Relaxed crystal structures

Ba3MnNb2O9 (P-3m1), relaxed in PBE:
{"group": "P-3m1", "cell": {"a": 5.858, "c": 7.203}, "sites": [["Ba", "1a", 0, 0, 0], ["Ba", "2d", "1/3", "2/3", 0.3327], ["Mn", "1b", 0, 0, 0.5], ["Nb", "2d", "1/3", "2/3", 0.8244], ["O", "3e", 0.5, 0, 0], ["O", "6i", 0.1734, 0.8266, 0.6785]]}

BaEuO2 (Fd-3m), relaxed in PBE:
{"group": "Fd-3m", "origin": 2, "cell": {"a": 10.594}, "sites": [["Ba", "16c", 0, 0, 0], ["Eu", "16d", 0.5, 0.5, 0.5], ["O", "32e", 0.2603, 0.2603, 0.2603]]}

BaEu2SiO5 (I4/mcm), relaxed in PBE:
{"group": "I4/mcm", "cell": {"a": 6.982, "c": 11.07}, "sites": [["Ba", "4a", 0, 0, 0.25], ["Eu", "8h", 0.6845, 0.1845, 0], ["Si", "4b", 0, 0.5, 0.25], ["O", "4c", 0, 0, 0], ["O", "16l", 0.1308, 0.6308, 0.1566]]}

BaGd2O4 (Cmcm), relaxed in PBE:
{"group": "Cmcm", "cell": {"a": 3.498, "b": 11.551, "c": 11.561}, "sites": [["Ba", "4c", 0, 0.3887, 0.25], ["Gd", "8f", 0, 0.1339, 0.0712], ["O", "4b", 0, 0.5, 0], ["O", "4c", 0, 0.0548, 0.25], ["O", "8f", 0, 0.2391, 0.6034]]}

BaEuSiO4 (Cm), relaxed in PBE:
{"group": "Cm", "cell": {"a": 10.282, "b": 5.808, "c": 7.519, "beta": 89.87}, "sites": [["Eu", "2a", 0, 0, 0], ["Ba", "2a", 0.0288, 0, 0.5002], ["Eu", "2a", 0.3224, 0, 0.8078], ["Ba", "2a", 0.672, 0, 0.1857], ["Si", "2a", 0.3381, 0, 0.2897], ["Si", "2a", 0.6819, 0, 0.7199], ["O", "2a", 0.3121, 0, 0.5045], ["O", "2a", 0.1938, 0, 0.1901], ["O", "4b", 0.4186, 0.2306, 0.221], ["O", "2a", 0.6396, 0, 0.5124], ["O", "2a", 0.841, 0, 0.7613], ["O", "4b", 0.6241, 0.233, 0.8215]]}

Ba3Gd2Sc2O9 (R32), relaxed in PBE:
{"group": "R32", "cell": {"a": 6.021, "c": 24.647}, "sites": [["Ba", "3a", 0, 0, 0], ["Ba", "6c", 0, 0, 0.4159], ["Gd", "6c", 0, 0, 0.1565], ["Sc", "6c", 0, 0, 0.2835], ["O", "9d", 0.4655, 0, 0], ["O", "18f", 0.0195, 0.553, 0.4394]]}

Ba3Gd2Sc2O9 (R3), relaxed in PBE:
{"group": "R3", "cell": {"a": 6.017, "c": 25.02}, "sites": [["Ba", "3a", 0, 0, 0.002], ["Ba", "3a", 0, 0, 0.4148], ["Ba", "3a", 0, 0, 0.5795], ["Gd", "3a", 0, 0, 0.1506], ["Gd", "3a", 0, 0, 0.2783], ["Sc", "3a", 0, 0, 0.7152], ["Sc", "3a", 0, 0, 0.8387], ["O", "9b", 0.455, 0.0092, -0.0017], ["O", "9b", 0.3368, 0.2221, 0.216], ["O", "9b", 0.1982, 0.3094, 0.7697]]}

Ba3Gd2Lu2O9 (R3), relaxed in PBE:
{"group": "R3", "cell": {"a": 6.124, "c": 25.514}, "sites": [["Ba", "3a", 0, 0, 0.005], ["Ba", "3a", 0, 0, 0.4278], ["Ba", "3a", 0, 0, 0.5943], ["Gd", "3a", 0, 0, 0.166], ["Gd", "3a", 0, 0, 0.2933], ["Lu", "3a", 0, 0, 0.7298], ["Lu", "3a", 0, 0, 0.8543], ["O", "9b", 0.4359, 0.0059, 0.0123], ["O", "9b", 0.3293, 0.2252, 0.2346], ["O", "9b", 0.225, 0.3108, 0.7888]]}
